Relaxed structures: Ba2TcH7

Shear strain was applied to Ba2TcH7 between [001] and [010]. The strain is the decrease of the right angle between them, in hundredths of a radian. Indices refer to the conventional cell of the ordered crystal (Cm). Only the atoms relaxed in the strained cells.

Ba2TcH7 (Cm), relaxed in vdW-DF3-opt2 (Quantum ESPRESSO):
{"group": "Cm", "cell": {"a": 7.976, "b": 8.606, "c": 5.695, "beta": 134.4}, "sites": [["Ba", "4b", 0.4967, 0.2503, 0.999], ["H", "2a", 0.0752, 0.5, 0.2864], ["H", "2a", 0.1739, 0.5, 0.9255], ["H", "2a", 0.2458, 0, 0.0738], ["H", "2a", 0.277, 0, 0.5007], ["H", "2a", 0.2863, 0.5, 0.7035], ["H", "4b", 0, 0.2904, 0.4989], ["Tc", "2a", 0.0016, 0.5, 0.4988]]}

Ba2TcH7 (Cm), relaxed in B1WC (VASP):
{"group": "Cm", "cell": {"a": 7.913, "b": 8.537, "c": 5.651, "beta": 134.4}, "sites": [["Ba", "4b", 0.4964, 0.2502, 0.9989], ["H", "2a", 0.0759, 0.5, 0.2879], ["H", "2a", 0.1727, 0.5, 0.9237], ["H", "2a", 0.2464, 0, 0.0752], ["H", "2a", 0.2777, 0, 0.5004], ["H", "2a", 0.2857, 0.5, 0.7031], ["H", "4b", 0.0003, 0.2911, 0.4988], ["Tc", "2a", 0.0015, 0.5, 0.4987]]}

Ba2TcH7 (Cm), +2.25% shear strain between [001] and [010], relaxed in PBEsol (our DFT code):
10
Lattice="-2.7224 4.2569 -2.8308 -2.8189 -4.3192 -2.8308 -0.1197 -0.0014 5.6612" pbc="T T T"
H -4.16 -0.045 -3.813
Ba -2.743 2.112 -2.809
H -4.364 -0.059 -1.574
H -2.887 -2.537 -0.001
H -2.786 2.472 0
H -0.504 0.011 1.209
H -1.686 -0.042 2.403
Tc -0.075 -0.001 2.822
Ba -2.886 -2.183 2.851
H -1.055 0.011 4.269

Ba2TcH7 (Cm), +2.25% shear strain between [001] and [010], relaxed in vdW-DF3-opt2 (Quantum ESPRESSO):
10
Lattice="-2.7428 4.2718 -2.8486 -2.84 -4.3343 -2.8487 -0.117 -0.0014 5.6935" pbc="T T T"
H -4.188 -0.044 -3.842
Ba -2.767 2.118 -2.83
H -4.393 -0.058 -1.58
H -2.906 -2.532 -0.003
H -2.807 2.467 -0.002
H -0.499 0.011 1.215
H -1.694 -0.043 2.42
Tc -0.075 0 2.838
Ba -2.908 -2.19 2.863
H -1.066 0.01 4.295

Ba2TcH7 (Cm), +2.25% shear strain between [001] and [010], relaxed in r2SCAN (our DFT code):
10
Lattice="-2.7721 4.2873 -2.8837 -2.8701 -4.3501 -2.8839 -0.1074 -0.0014 5.7531" pbc="T T T"
H -4.247 -0.044 -3.864
Ba -2.799 2.127 -2.87
H -4.458 -0.058 -1.634
H -2.939 -2.557 -0.014
H -2.835 2.492 -0.013
H -0.481 0.011 1.245
H -1.69 -0.043 2.469
Ba -2.934 -2.199 2.882
Tc -0.073 0 2.863
H -1.038 0.01 4.323

Ba2TcH7 (Cm), +2.25% shear strain between [001] and [010], relaxed in HSE06 (our DFT code):
10
Lattice="-2.7686 4.2701 -2.8798 -2.8665 -4.3326 -2.88 -0.1053 -0.0014 5.7434" pbc="T T T"
H -4.239 -0.043 -3.854
Ba -2.796 2.119 -2.868
H -4.453 -0.058 -1.635
H -2.936 -2.541 -0.017
H -2.833 2.477 -0.016
H -0.477 0.01 1.241
H -1.688 -0.044 2.467
Ba -2.932 -2.19 2.875
Tc -0.072 0 2.859
H -1.03 0.011 4.318

Ba2TcH7 (Cm), +2.25% shear strain between [001] and [010], relaxed in B1WC (VASP):
10
Lattice="-2.7179 4.2377 -2.8279 -2.8142 -4.2997 -2.8279 -0.1178 -0.0013 5.6538" pbc="T T T"
H -4.153 -0.045 -3.808
Ba -2.74 2.103 -2.807
H -4.357 -0.059 -1.573
H -2.882 -2.518 -0.003
H -2.783 2.454 -0.003
H -0.499 0.012 1.212
H -1.678 -0.043 2.403
Ba -2.881 -2.174 2.845
Tc -0.074 0 2.818
H -1.053 0.011 4.261
